Relaxed surfaces of ZrYBiO5 (R3m)

Miller indices refer to the conventional cell with roughly a = 3.7 Å, c = 26.3 Å. A slab's termination, or an adsorbate's site, needn't be the most stable one. Unless it was free, the lattice is the bulk crystal's, which may come from another functional.

A (11-20) slab (6 Bi, 30 O, 6 Y and 6 Zr atoms), relaxed in r2SCAN+rVV10 with the first 16 atoms held:
48
Lattice="6.3794 0 0 2.1265 8.8798 0 0 0 24.5079" pbc="T T F"
O 2.126 0.715 11.333
O 6.379 2.23 11.333
Bi 2.126 2.95 11.333
O 4.253 4.694 11.333
Y 6.379 5.944 11.333
O 2.126 6.686 11.333
O 6.379 8.219 11.333
Zr 2.126 8.801 11.333
O 5.316 0.715 13.175
O 3.19 2.23 13.175
Bi 5.316 2.95 13.175
O 7.443 4.694 13.175
Y 3.19 5.944 13.175
O 5.316 6.686 13.175
O 3.19 8.219 13.175
Zr 5.316 8.801 13.175
O 1.316 0.202 6.611
Bi 1.971 2.107 6.96
O 6.347 2.216 7.593
O 1.931 6.662 7.735
O 6.213 8.309 7.656
Y 6.211 6.069 7.813
Zr 8.272 8.709 7.882
O 4.451 4.725 7.984
O 2.728 1.9 8.903
Bi 5.335 3.151 9.246
Y 3.155 5.936 9.408
O 3.183 8.281 9.442
O 7.085 4.676 9.496
O 5.251 0.668 9.583
O 5.236 6.755 9.585
Zr 5.372 8.829 9.59
O 2.061 0.668 14.925
O 2.046 6.755 14.923
Zr 2.183 8.829 14.918
O 3.895 4.676 15.012
Y 6.344 5.936 15.099
O 6.373 8.281 15.066
Bi 2.146 3.151 15.262
O 5.917 1.9 15.605
O 1.261 4.725 16.524
Zr 5.082 8.709 16.625
Y 3.021 6.069 16.695
O 5.12 6.662 16.773
O 3.157 2.216 16.915
O 3.024 8.309 16.852
Bi 5.161 2.107 17.548
O 4.506 0.202 17.897

A (10-14) slab (4 Bi, 20 O, 4 Y and 4 Zr atoms), relaxed in r2SCAN+rVV10 with the first 14 atoms held:
32
Lattice="3.6832 0 0 0 9.8457 0 0 0 25.8411" pbc="T T F"
O 0 0.323 10.817
Bi 0 4.498 11.175
O 1.842 6.53 11.38
Zr 1.842 1.306 11.524
Y 0 8.117 11.799
O 0 2.482 12.14
O 1.842 9.245 12.438
O 0 4.767 13.404
O 1.842 1.7 13.693
Bi 1.842 5.876 14.051
O 0 7.907 14.257
Zr 0 2.684 14.401
Y 1.842 9.494 14.676
O 1.842 3.859 15.017
O 0 1.773 7.602
O 1.842 8.8 8.001
Bi 1.842 2.882 8.179
Zr 0 9.73 8.734
O 0 5.273 8.847
Y 1.842 6.715 9.015
O 1.842 1.099 9.35
O 0 7.86 9.654
O 1.842 3.379 10.438
O 0 0.782 15.314
O 1.842 6.289 16.35
O 0 3.046 16.511
O 1.842 9.369 17.123
Zr 1.842 3.951 17.16
Bi 0 7.143 17.2
Y 0 1.008 17.472
O 0 5.129 17.932
O 1.842 2.25 18.188

A (10-17) slab (5 Bi, 25 O, 5 Y and 5 Zr atoms), relaxed in r2SCAN+rVV10 with the first 15 atoms held:
40
Lattice="3.6832 0 0 -1.8416 11.5864 0 0 0 27.9199" pbc="T T F"
O 0 3.28 11.883
O 0 5.807 12.539
O 0 9.061 12.586
Y 1.842 10.702 12.598
O 1.842 0.368 12.936
Bi 1.842 7.042 12.891
O 1.842 2.908 13.581
Zr 0 4.037 14.023
O 1.842 5.329 14.328
Y 1.842 1.165 15.043
O 1.842 7.856 14.984
O 1.842 11.11 15.031
Bi 0 9.091 15.336
O 0 2.417 15.381
O 0 4.957 16.026
O 0 1.381 7.597
Bi 1.842 2.525 7.926
O 0 10.397 8.769
Zr 1.842 11.447 9.279
O 1.842 1.218 9.499
O 1.842 3.784 9.848
O 1.842 7.089 10.277
Y 0 8.639 10.276
Bi 0 5.022 10.46
O 1.842 9.857 10.564
O 0 0.84 11.137
Zr 1.842 2 11.68
Zr 1.842 5.986 16.48
O 0 7.421 16.766
O 1.842 1.426 17.37
O 0 10.086 17.363
Y 0 3.071 17.626
O 1.842 4.341 17.709
Bi 1.842 11.099 18.085
O 1.842 6.831 18.38
Zr 0 7.951 18.851
O 1.842 9.255 19.207
O 0 3.853 19.709
Y 1.842 5.113 19.828
O 0 6.652 20.268

A (10-11) slab (8 Bi, 40 O, 8 Y and 8 Zr atoms), relaxed in r2SCAN+rVV10 with the first 24 atoms held:
64
Lattice="7.3663 0 0 -1.8416 8.9432 0 0 0 27.9683" pbc="T T F"
Y 1.842 6.281 11.724
Y 5.525 6.281 11.724
O 1.842 2.594 12.166
O 5.525 2.594 12.166
Zr 1.842 0.301 12.44
Zr 5.525 0.301 12.44
O 0 7.145 12.692
O 3.683 7.145 12.692
Bi 0 3.435 13.136
Bi 3.683 3.435 13.136
O 0 1.215 13.402
O 3.683 1.215 13.402
O 1.842 5.292 13.984
O 5.525 5.292 13.984
O 0 8.919 14.621
O 3.683 8.919 14.621
Y 0 6.66 14.891
Y 3.683 6.66 14.891
O 0 2.973 15.333
O 3.683 2.973 15.333
Zr 0 0.68 15.607
Zr 3.683 0.68 15.607
O 1.842 7.524 15.859
O 5.525 7.524 15.859
O 1.854 4.724 8.068
O -0.017 8.229 8.301
O 3.768 8.221 8.348
Y 0.172 6.016 8.708
Y 3.546 6.035 8.73
O -0.027 1.999 8.832
O 3.708 2.105 8.818
Zr 5.548 8.8 9.28
Zr 3.591 0.05 9.442
O 5.554 6.583 9.439
Bi 1.82 3.056 9.642
O 1.844 6.927 9.617
Bi 5.55 2.85 9.787
O 1.862 0.785 10.322
O 5.475 0.844 10.329
O 0.099 5.023 10.745
O 3.614 5.041 10.77
O 5.499 8.48 11.382
O 1.849 8.551 11.515
Bi 5.559 3.783 16.287
Bi 2.007 3.908 16.496
O 1.784 1.569 16.557
O 5.56 1.613 16.579
O 3.545 5.691 17.101
O 0.152 5.444 17.596
O -0.013 0.263 17.709
O 3.704 0.471 17.763
Y 1.884 7.198 18.068
Y 5.461 6.994 18.229
O 5.515 3.344 18.525
Zr 1.706 1.021 18.556
O 2.445 3.183 18.554
Zr 5.598 1.048 18.7
O 0.016 7.979 19.011
O 3.667 7.964 19.076
Bi -0.116 4.283 19.501
O 0.111 1.955 19.556
O 5.536 5.466 19.925
Bi 3.915 3.74 20.018
O 4.354 1.718 20.207
